Relaxed structures from a DFT study of Cu on Si's site in SiC (P63mc)

They can include metastable forms and reference structures, such as a clean host or a free molecule. Learned potentials proposed many of the starting structures, and made any amorphous part.

A periodic cell (C200CuSi199, net moment 3 μB), relaxed in r2SCAN:
400
Lattice="15.3893 0 0 -7.6947 13.3275 0 0 0 20.1545" pbc="T T T"
Si 0 0 -0.002
Si 6.155 0 -0.001
Si 9.233 0 -0.001
Si 7.694 2.666 -0.001
Si -3.078 5.331 -0.002
Si 3.078 5.331 -0.002
Si 6.156 5.331 -0.001
Si 9.233 5.331 -0.001
Si -4.617 7.997 -0.001
Si 4.617 7.997 -0.001
Si 7.694 7.997 0
Si -6.156 10.662 -0.001
Si -3.078 10.662 -0.001
Si 0 10.662 -0.001
Si 3.078 10.662 -0.001
Si 6.156 10.662 -0.001
C 0 0 1.887
C 6.156 0 1.888
C 9.233 0 1.888
C -1.54 2.665 1.886
C 1.539 2.665 1.886
C 4.618 2.666 1.886
C 7.694 2.666 1.888
C 10.771 2.666 1.886
C -3.079 5.332 1.887
C 0 5.332 1.886
C 3.078 5.332 1.887
C 6.156 5.331 1.889
C 9.233 5.331 1.889
C -4.617 7.997 1.889
C -1.541 7.998 1.886
C 1.54 7.998 1.886
C 4.617 7.997 1.889
C 7.694 7.997 1.889
C -6.156 10.662 1.889
C -3.078 10.662 1.888
C 0 10.662 1.888
C 3.078 10.662 1.888
C 6.155 10.662 1.889
C -4.617 13.326 1.886
C 4.616 13.326 1.886
Si 0 1.776 2.516
Si 3.08 1.776 2.512
Si 6.156 1.777 2.518
Si 9.233 1.777 2.518
Si 12.309 1.776 2.512
Si -1.54 4.443 2.516
Si 1.539 4.443 2.517
Si 4.617 4.443 2.519
Si 7.694 4.443 2.519
Si 10.772 4.443 2.519
Si -3.078 7.108 2.519
Si 0 7.111 2.512
Si 3.078 7.108 2.519
Si 6.155 7.108 2.52
Si 9.233 7.108 2.52
Si -4.617 9.774 2.519
Si -1.539 9.774 2.518
Si 1.539 9.774 2.518
Si 4.617 9.774 2.519
Si 7.694 9.774 2.52
Si -6.156 12.439 2.519
Si -3.078 12.439 2.518
Si 0 12.439 2.518
Si 3.077 12.439 2.518
Si 6.155 12.439 2.519
C 0 1.776 4.411
C 3.085 1.773 4.404
C 6.156 1.777 4.413
C 9.232 1.777 4.413
C 12.304 1.773 4.404
C -1.54 4.443 4.411
C 1.54 4.443 4.411
C 4.616 4.443 4.415
C 7.694 4.443 4.415
C 10.772 4.443 4.415
C -3.078 7.108 4.415
C 0 7.116 4.404
C 3.077 7.108 4.415
C 6.155 7.108 4.415
C 9.233 7.108 4.415
C -4.617 9.774 4.415
C -1.539 9.775 4.413
C 1.539 9.775 4.413
C 4.617 9.774 4.415
C 7.694 9.774 4.415
C -6.156 12.439 4.415
C -3.077 12.439 4.413
C 0 12.439 4.414
C 3.077 12.439 4.413
C 6.155 12.439 4.415
Si 0 0.001 5.039
Si 3.078 0 5.037
Si 6.156 0 5.037
Si 9.233 0 5.037
Si 12.31 0 5.037
Si -1.539 2.666 5.028
Si 1.538 2.666 5.028
Si 4.617 2.665 5.037
Si 7.694 2.666 5.037
Si 10.771 2.665 5.037
Si -3.078 5.331 5.039
Si 0 5.331 5.028
Si 3.077 5.331 5.039
Si 6.155 5.331 5.038
Si 9.233 5.331 5.038
Si -4.617 7.997 5.038
Si -1.539 7.998 5.037
Si 1.539 7.998 5.037
Si 4.616 7.997 5.038
Si 7.694 7.997 5.038
Si -6.156 10.662 5.038
Si -3.078 10.662 5.037
Si 0 10.662 5.037
Si 3.078 10.662 5.037
Si 6.155 10.662 5.038
C 6.156 0 6.927
C 9.232 0 6.927
C 1.638 2.608 6.888
C 13.751 2.608 6.888
C 4.629 2.665 6.927
C 7.694 2.665 6.927
C 10.76 2.665 6.927
C 3.081 5.333 6.929
C 6.157 5.332 6.928
C 9.232 5.333 6.928
C 12.307 5.334 6.929
C 0 5.446 6.888
C -1.545 8.008 6.927
C 1.544 8.008 6.927
C 4.618 7.997 6.928
C 7.694 7.997 6.928
C 10.77 7.997 6.928
C -3.077 10.663 6.927
C 0 10.663 6.927
C 3.077 10.663 6.927
C 6.156 10.66 6.928
C 9.233 10.66 6.928
C -4.61 13.317 6.927
C 4.609 13.318 6.927
C 7.694 13.323 6.929
Si 1.537 0.88 7.564
Si 4.618 0.888 7.559
Si 7.694 0.888 7.558
Si 10.771 0.888 7.559
Si 13.852 0.88 7.564
Cu 0 3.554 7.55
Si 3.084 3.56 7.564
Si 6.16 3.557 7.56
Si 9.229 3.557 7.56
Si 12.304 3.56 7.564
Si -1.548 6.223 7.564
Si 1.547 6.223 7.564
Si 4.619 6.221 7.559
Si 7.694 6.221 7.559
Si 10.77 6.221 7.559
Si -3.083 8.888 7.56
Si 0 8.887 7.559
Si 3.082 8.888 7.56
Si 6.157 8.885 7.559
Si 9.232 8.885 7.559
Si -4.617 11.546 7.56
Si 4.617 11.546 7.56
Si 7.694 11.548 7.559
Si -1.539 11.551 7.558
Si 1.538 11.551 7.558
C 1.541 0.884 9.456
C 4.617 0.888 9.454
C 7.694 0.889 9.454
C 10.772 0.888 9.454
C 13.848 0.884 9.456
C 3.082 3.555 9.456
C 6.157 3.555 9.455
C 9.232 3.555 9.455
C 12.306 3.555 9.456
C -1.542 6.224 9.456
C 1.541 6.224 9.456
C 4.617 6.22 9.455
C 7.694 6.22 9.455
C 10.771 6.22 9.455
C -3.08 8.886 9.455
C 0 8.886 9.454
C 3.079 8.886 9.455
C 6.156 8.885 9.455
C 9.233 8.885 9.455
C -4.617 11.549 9.455
C 4.616 11.549 9.455
C 7.694 11.55 9.455
C -1.539 11.551 9.454
C 1.539 11.551 9.454
C 0 3.554 9.564
Si 0 0 10.079
Si 6.156 0 10.077
Si 9.233 0 10.077
Si 1.547 2.661 10.077
Si 4.619 2.665 10.078
Si 7.694 2.666 10.078
Si 10.77 2.665 10.078
Si 13.841 2.661 10.077
Si -3.079 5.331 10.079
Si 0 5.341 10.077
Si 3.078 5.332 10.079
Si 6.156 5.332 10.078
Si 9.233 5.332 10.078
Si -4.618 7.997 10.078
Si -1.54 7.999 10.078
Si 1.539 7.999 10.078
Si 4.617 7.997 10.078
Si 7.694 7.997 10.078
Si -6.156 10.662 10.078
Si -3.078 10.662 10.078
Si 0 10.663 10.077
Si 3.077 10.662 10.078
Si 6.156 10.662 10.078
Si -4.616 13.326 10.078
Si 4.615 13.326 10.078
C 0 0 11.968
C 3.079 -0.001 11.968
C 6.156 0 11.967
C 9.233 0 11.967
C 12.31 -0.001 11.968
C 1.544 2.663 11.975
C 4.618 2.665 11.968
C 7.694 2.666 11.967
C 10.771 2.665 11.968
C 13.845 2.663 11.975
C -3.079 5.331 11.968
C 0 5.337 11.975
C 3.078 5.331 11.968
C 6.156 5.331 11.967
C 9.233 5.331 11.967
C -4.617 7.997 11.967
C -1.54 7.998 11.968
C 1.539 7.998 11.968
C 4.617 7.997 11.967
C 7.694 7.997 11.967
C -6.156 10.662 11.967
C -3.078 10.662 11.967
C 0 10.663 11.967
C 3.077 10.662 11.967
C 6.155 10.662 11.967
Si 0 1.777 12.597
Si 3.082 1.775 12.6
Si 6.156 1.777 12.598
Si 9.233 1.777 12.598
Si 12.307 1.775 12.6
Si -1.539 4.443 12.597
Si 1.539 4.443 12.597
Si 4.617 4.442 12.598
Si 7.694 4.443 12.597
Si 10.772 4.442 12.598
Si -3.078 7.109 12.598
Si 0 7.113 12.6
Si 3.078 7.109 12.598
Si 6.156 7.108 12.597
Si 9.233 7.108 12.597
Si -4.617 9.774 12.597
Si -1.539 9.775 12.598
Si 1.539 9.775 12.598
Si 4.616 9.774 12.597
Si 7.694 9.774 12.597
Si -6.156 12.439 12.598
Si -3.078 12.439 12.598
Si 0 12.439 12.597
Si 3.077 12.439 12.598
Si 6.155 12.439 12.598
C 0 1.777 14.493
C 3.079 1.776 14.495
C 6.156 1.777 14.493
C 9.233 1.777 14.493
C 12.31 1.776 14.495
C -1.539 4.443 14.493
C 1.539 4.443 14.493
C 4.617 4.443 14.493
C 7.694 4.443 14.493
C 10.772 4.443 14.493
C -3.078 7.108 14.493
C 0 7.11 14.495
C 3.078 7.108 14.493
C 6.156 7.108 14.493
C 9.233 7.108 14.493
C -4.617 9.774 14.493
C -1.539 9.774 14.493
C 1.539 9.774 14.493
C 4.616 9.774 14.493
C 7.694 9.774 14.493
C -6.156 12.439 14.493
C -3.078 12.439 14.493
C 0 12.439 14.493
C 3.077 12.439 14.493
C 6.155 12.439 14.493
Si 0 0 15.116
Si 3.078 -0.001 15.116
Si 6.156 0 15.116
Si 9.233 0 15.116
Si 12.311 -0.001 15.116
Si -1.54 2.665 15.115
Si 1.539 2.665 15.115
Si 4.617 2.666 15.116
Si 7.694 2.666 15.116
Si 10.771 2.666 15.116
Si -3.078 5.331 15.116
Si 0 5.332 15.115
Si 3.078 5.331 15.116
Si 6.156 5.331 15.116
Si 9.233 5.331 15.116
Si -4.617 7.997 15.116
Si -1.54 7.998 15.116
Si 1.539 7.998 15.116
Si 4.617 7.997 15.116
Si 7.694 7.997 15.116
Si -6.156 10.662 15.116
Si -3.078 10.662 15.116
Si 0 10.662 15.116
Si 3.078 10.662 15.116
Si 6.155 10.662 15.116
C 0 0 17.005
C 3.078 0 17.005
C 6.156 0 17.005
C 9.233 0 17.005
C 12.311 0 17.005
C -1.539 2.666 17.005
C 1.539 2.666 17.005
C 4.617 2.666 17.005
C 7.694 2.666 17.005
C 10.772 2.666 17.005
C -3.078 5.331 17.005
C 0 5.331 17.005
C 3.078 5.331 17.005
C 6.156 5.331 17.005
C 9.233 5.331 17.005
C -4.617 7.997 17.005
C -1.539 7.997 17.005
C 1.539 7.997 17.005
C 4.617 7.997 17.005
C 7.694 7.997 17.005
C -6.156 10.662 17.005
C -3.078 10.662 17.005
C 0 10.662 17.005
C 3.078 10.662 17.005
C 6.156 10.662 17.005
Si 1.539 0.889 17.635
Si 4.617 0.889 17.635
Si 7.694 0.889 17.635
Si 10.772 0.889 17.635
Si 13.85 0.889 17.635
Si 0 3.554 17.634
Si 3.078 3.554 17.635
Si 6.156 3.555 17.635
Si 9.233 3.555 17.635
Si 12.311 3.554 17.635
Si -1.539 6.22 17.635
Si 1.539 6.22 17.635
Si 4.617 6.22 17.635
Si 7.694 6.22 17.635
Si 10.772 6.22 17.635
Si -3.079 8.885 17.635
Si 0 8.885 17.635
Si 3.078 8.885 17.635
Si 6.156 8.885 17.635
Si 9.233 8.885 17.635
Si -4.617 11.55 17.635
Si -1.539 11.551 17.635
Si 1.539 11.551 17.635
Si 4.617 11.55 17.635
Si 7.694 11.55 17.635
C 1.539 0.888 19.53
C 4.617 0.889 19.53
C 7.694 0.889 19.53
C 10.772 0.889 19.53
C 13.85 0.888 19.53
C 0 3.554 19.529
C 3.078 3.554 19.53
C 6.156 3.555 19.53
C 9.233 3.555 19.53
C 12.311 3.554 19.53
C -1.539 6.22 19.53
C 1.539 6.22 19.53
C 4.617 6.22 19.531
C 7.694 6.22 19.531
C 10.772 6.22 19.531
C -3.079 8.885 19.53
C 0 8.885 19.53
C 3.078 8.885 19.53
C 6.156 8.885 19.531
C 9.233 8.885 19.531
C -4.617 11.55 19.53
C -1.539 11.551 19.53
C 1.539 11.551 19.53
C 4.617 11.55 19.53
C 7.694 11.55 19.531
Si 3.077 -0.001 20.152
Si 12.311 -0.001 20.152
Si -1.539 2.666 20.152
Si 1.539 2.666 20.152
Si 4.617 2.666 20.152
Si 10.772 2.666 20.152
Si 0 5.331 20.152
Si -1.54 7.997 20.152
Si 1.539 7.997 20.152

A periodic cell (C200CuSi199, charge -1, net moment 2 μB), relaxed in r2SCAN:
400
Lattice="15.3893 0 0 -7.6947 13.3275 0 0 0 20.1545" pbc="T T T"
Si 0 0 -0.001
Si 6.155 0 0
Si 9.233 0 0
Si -1.539 2.666 -0.002
Si 1.539 2.666 -0.002
Si 7.694 2.666 0
Si -3.079 5.332 -0.001
Si 0 5.331 -0.002
Si 3.078 5.332 -0.001
Si 6.156 5.332 0
Si 9.233 5.332 0
Si -4.618 7.997 0
Si 4.617 7.997 0
Si 7.694 7.997 0.001
Si -6.156 10.662 0
Si -3.079 10.662 0
Si 0 10.662 0
Si 3.078 10.662 0
Si 6.156 10.662 0
C 0 -0.001 1.885
C 6.156 0 1.888
C 9.233 0 1.888
C 1.54 2.665 1.883
C 4.619 2.667 1.883
C 7.694 2.666 1.888
C 10.77 2.667 1.883
C 13.849 2.665 1.883
C -3.079 5.332 1.885
C 0 5.333 1.883
C 3.079 5.332 1.885
C 6.156 5.331 1.889
C 9.233 5.331 1.889
C -4.617 7.997 1.889
C -1.542 7.998 1.883
C 1.541 7.998 1.883
C 4.617 7.997 1.889
C 7.694 7.997 1.889
C -6.156 10.662 1.889
C -3.078 10.662 1.888
C 0 10.662 1.888
C 3.078 10.662 1.888
C 6.156 10.662 1.889
C -4.617 13.325 1.883
C 4.616 13.325 1.883
Si 0 1.777 2.518
Si 3.081 1.775 2.512
Si 6.155 1.778 2.519
Si 9.234 1.778 2.519
Si 12.308 1.775 2.512
Si -1.54 4.443 2.518
Si 1.539 4.443 2.518
Si 4.615 4.442 2.52
Si 7.694 4.443 2.521
Si 10.773 4.442 2.52
Si -3.077 7.108 2.52
Si 0 7.112 2.512
Si 3.077 7.108 2.52
Si 6.155 7.108 2.521
Si 9.234 7.108 2.521
Si -4.617 9.774 2.521
Si -1.539 9.773 2.519
Si 1.539 9.773 2.519
Si 4.617 9.774 2.521
Si 7.694 9.774 2.521
Si -6.156 12.44 2.52
Si -3.079 12.439 2.519
Si 0 12.439 2.52
Si 3.078 12.439 2.519
Si 6.156 12.44 2.52
C 0 1.776 4.404
C 3.086 1.772 4.394
C 6.156 1.777 4.414
C 9.232 1.777 4.414
C 12.302 1.772 4.394
C -1.541 4.444 4.404
C 1.54 4.444 4.404
C 4.616 4.443 4.414
C 7.694 4.443 4.415
C 10.773 4.443 4.414
C -3.078 7.108 4.414
C 0 7.118 4.394
C 3.077 7.108 4.414
C 6.155 7.108 4.416
C 9.233 7.108 4.416
C -4.617 9.774 4.415
C -1.54 9.775 4.414
C 1.539 9.775 4.414
C 4.617 9.774 4.415
C 7.694 9.774 4.416
C -6.156 12.44 4.414
C -3.078 12.438 4.414
C 0 12.439 4.414
C 3.077 12.438 4.414
C 6.156 12.44 4.414
Si 0 0.007 5.04
Si 3.077 0.005 5.037
Si 6.155 0.001 5.038
Si 9.234 0.001 5.038
Si 12.311 0.005 5.037
Si -1.539 2.666 5.033
Si 1.538 2.666 5.033
Si 4.613 2.664 5.037
Si 7.694 2.665 5.039
Si 10.776 2.664 5.037
Si -3.072 5.328 5.04
Si 0 5.331 5.033
Si 3.072 5.328 5.04
Si 6.154 5.33 5.04
Si 9.235 5.33 5.04
Si -4.615 7.996 5.04
Si -1.535 7.994 5.037
Si 1.535 7.994 5.037
Si 4.615 7.996 5.04
Si 7.694 7.997 5.04
Si -6.156 10.664 5.04
Si -3.078 10.662 5.039
Si 0 10.662 5.038
Si 3.077 10.662 5.039
Si 6.155 10.664 5.04
C 0 -0.001 6.928
C 6.156 0 6.927
C 9.233 0 6.927
C 1.625 2.616 6.866
C 13.764 2.616 6.866
C 4.625 2.666 6.927
C 7.694 2.666 6.928
C 10.764 2.666 6.927
C -3.079 5.332 6.928
C 3.079 5.332 6.928
C 6.156 5.332 6.928
C 9.233 5.332 6.928
C 0 5.431 6.866
C -4.618 7.997 6.928
C -1.543 8.004 6.927
C 1.543 8.004 6.927
C 4.618 7.997 6.928
C 7.694 7.997 6.928
C -6.157 10.661 6.928
C -3.078 10.662 6.928
C 0 10.663 6.927
C 3.078 10.662 6.928
C 6.156 10.661 6.928
C -4.613 13.321 6.927
C 4.612 13.321 6.927
Si 1.533 0.901 7.56
Si 4.614 0.89 7.557
Si 7.694 0.889 7.557
Si 10.775 0.89 7.557
Si 13.856 0.901 7.559
Cu 0 3.554 7.608
Si 3.064 3.553 7.56
Si 6.155 3.555 7.559
Si 9.233 3.555 7.559
Si 12.325 3.553 7.559
Si -1.531 6.209 7.559
Si 1.531 6.209 7.559
Si 4.613 6.217 7.559
Si 7.694 6.219 7.558
Si 10.776 6.217 7.559
Si -3.079 8.885 7.559
Si 0 8.882 7.557
Si 3.078 8.885 7.559
Si 6.155 8.885 7.558
Si 9.234 8.885 7.558
Si -4.618 11.551 7.559
Si -1.539 11.551 7.557
Si 1.539 11.551 7.557
Si 4.617 11.551 7.559
Si 7.694 11.555 7.559
C 1.538 0.892 9.457
C 4.616 0.889 9.454
C 7.694 0.889 9.454
C 10.773 0.889 9.454
C 13.85 0.892 9.457
C 3.074 3.553 9.457
C 6.155 3.554 9.455
C 9.234 3.554 9.455
C 12.315 3.553 9.457
C -1.536 6.218 9.457
C 1.536 6.218 9.457
C 4.615 6.219 9.455
C 7.694 6.22 9.455
C 10.774 6.219 9.455
C -3.078 8.885 9.455
C 0 8.885 9.454
C 3.077 8.885 9.455
C 6.155 8.885 9.455
C 9.233 8.885 9.455
C -4.617 11.551 9.455
C -1.539 11.551 9.454
C 1.539 11.551 9.454
C 4.617 11.551 9.455
C 7.694 11.552 9.455
C 0 3.554 9.6
Si 0 0.009 10.075
Si 3.072 0.006 10.076
Si 6.154 0.001 10.075
Si 9.235 0.001 10.075
Si 12.316 0.006 10.076
Si -1.518 2.678 10.092
Si 1.518 2.678 10.092
Si 4.609 2.668 10.076
Si 7.694 2.666 10.076
Si 10.78 2.668 10.075
Si -3.071 5.327 10.075
Si 0 5.307 10.092
Si 3.07 5.327 10.075
Si 6.153 5.331 10.076
Si 9.235 5.331 10.076
Si -4.616 7.995 10.076
Si -1.537 7.989 10.075
Si 1.537 7.989 10.076
Si 4.615 7.995 10.076
Si 7.694 7.997 10.076
Si -6.157 10.664 10.076
Si -3.079 10.662 10.076
Si 0 10.66 10.075
Si 3.078 10.662 10.076
Si 6.156 10.664 10.076
C 0 0.001 11.969
C 3.079 0 11.969
C 6.156 0 11.967
C 9.233 0 11.967
C 12.31 0 11.969
C 1.553 2.657 11.993
C 4.618 2.665 11.969
C 7.694 2.665 11.967
C 10.771 2.665 11.969
C 13.836 2.657 11.993
C -3.077 5.331 11.969
C 0 5.348 11.993
C 3.077 5.331 11.969
C 6.155 5.331 11.967
C 9.234 5.331 11.967
C -4.617 7.997 11.967
C -1.539 7.998 11.969
C 1.538 7.998 11.969
C 4.616 7.997 11.967
C 7.694 7.997 11.967
C -6.156 10.663 11.967
C -3.078 10.662 11.967
C 0 10.662 11.967
C 3.077 10.662 11.967
C 6.155 10.663 11.967
Si 0 1.781 12.601
Si 3.08 1.776 12.607
Si 6.155 1.778 12.595
Si 9.234 1.778 12.595
Si 12.309 1.776 12.606
Si -1.536 4.441 12.601
Si 1.535 4.441 12.601
Si 4.614 4.442 12.596
Si 7.694 4.443 12.595
Si 10.775 4.442 12.596
Si -3.076 7.107 12.596
Si 0 7.111 12.606
Si 3.076 7.107 12.596
Si 6.155 7.108 12.595
Si 9.234 7.108 12.595
Si -4.617 9.774 12.595
Si -1.54 9.773 12.595
Si 1.539 9.773 12.595
Si 4.616 9.774 12.595
Si 7.694 9.774 12.595
Si -6.156 12.442 12.596
Si -3.079 12.439 12.595
Si 0 12.439 12.595
Si 3.078 12.439 12.595
Si 6.156 12.442 12.596
C 0 1.776 14.5
C 3.083 1.774 14.503
C 6.156 1.777 14.493
C 9.232 1.777 14.493
C 12.306 1.774 14.503
C -1.54 4.443 14.5
C 1.54 4.443 14.5
C 4.617 4.442 14.494
C 7.694 4.443 14.492
C 10.772 4.442 14.494
C -3.078 7.109 14.494
C 0 7.115 14.503
C 3.077 7.109 14.494
C 6.155 7.108 14.492
C 9.233 7.108 14.492
C -4.617 9.774 14.492
C -1.539 9.775 14.493
C 1.539 9.775 14.493
C 4.616 9.774 14.492
C 7.694 9.774 14.492
C -6.155 12.439 14.494
C -3.077 12.439 14.493
C 0 12.439 14.492
C 3.077 12.439 14.493
C 6.155 12.439 14.494
Si 0 0.001 15.116
Si 3.079 -0.001 15.118
Si 6.156 0 15.114
Si 9.233 0 15.114
Si 12.31 -0.001 15.118
Si 1.54 2.665 15.117
Si 4.618 2.665 15.118
Si 7.694 2.665 15.114
Si 10.771 2.665 15.118
Si 13.849 2.665 15.117
Si -3.078 5.331 15.116
Si 0 5.333 15.117
Si 3.077 5.331 15.116
Si 6.155 5.331 15.114
Si 9.234 5.331 15.114
Si -4.616 7.997 15.114
Si -1.539 7.998 15.118
Si 1.539 7.998 15.118
Si 4.616 7.997 15.114
Si 7.694 7.997 15.114
Si -6.156 10.663 15.114
Si -3.078 10.662 15.114
Si 0 10.662 15.114
Si 3.077 10.662 15.114
Si 6.155 10.663 15.114
C 0 -0.001 17.006
C 6.156 0 17.005
C 9.233 0 17.005
C -1.54 2.665 17.007
C 1.539 2.665 17.007
C 4.618 2.666 17.007
C 7.694 2.666 17.004
C 10.771 2.666 17.007
C -3.079 5.332 17.006
C 0 5.332 17.007
C 3.079 5.332 17.006
C 6.156 5.332 17.004
C 9.233 5.332 17.004
C -4.618 7.997 17.004
C -1.54 7.998 17.007
C 1.54 7.998 17.007
C 4.617 7.997 17.004
C 7.694 7.997 17.005
C -6.156 10.662 17.004
C -3.078 10.662 17.004
C 0 10.662 17.005
C 3.078 10.662 17.004
C 6.156 10.662 17.004
C -4.617 13.326 17.007
C 4.616 13.326 17.007
Si 1.539 0.888 17.635
Si 4.617 0.889 17.635
Si 7.694 0.889 17.635
Si 10.772 0.889 17.635
Si 13.85 0.888 17.635
Si 0 3.554 17.635
Si 3.078 3.554 17.635
Si 6.156 3.555 17.635
Si 9.233 3.555 17.635
Si 12.311 3.554 17.635
Si -1.54 6.22 17.635
Si 1.539 6.22 17.635
Si 4.617 6.22 17.635
Si 7.694 6.22 17.635
Si 10.772 6.22 17.635
Si -3.079 8.886 17.635
Si 0 8.885 17.635
Si 3.079 8.886 17.635
Si 6.156 8.885 17.635
Si 9.233 8.885 17.635
Si -4.617 11.55 17.635
Si 4.617 11.55 17.635
Si -1.539 11.551 17.635
Si 1.539 11.551 17.635
Si 7.694 11.55 17.635
C 1.539 0.888 19.529
C 4.617 0.889 19.53
C 7.694 0.889 19.53
C 10.772 0.889 19.53
C 13.85 0.888 19.529
C 0 3.554 19.529
C 3.078 3.555 19.529
C 6.157 3.555 19.53
C 9.232 3.555 19.53
C 12.31 3.555 19.529
C -1.54 6.22 19.529
C 1.539 6.22 19.529
C 4.618 6.22 19.53
C 7.694 6.22 19.531
C 10.771 6.22 19.53
C -3.08 8.886 19.53
C 0 8.886 19.53
C 3.079 8.886 19.53
C 6.156 8.885 19.531
C 9.233 8.885 19.531
C -4.617 11.549 19.53
C 4.617 11.549 19.53
C 7.694 11.55 19.53
C -1.539 11.551 19.53
C 1.539 11.551 19.53
Si 3.077 -0.001 20.152
Si 12.312 -0.001 20.152
Si 4.618 2.667 20.152
Si 10.771 2.667 20.152
Si -1.541 7.997 20.152
Si 1.54 7.997 20.152
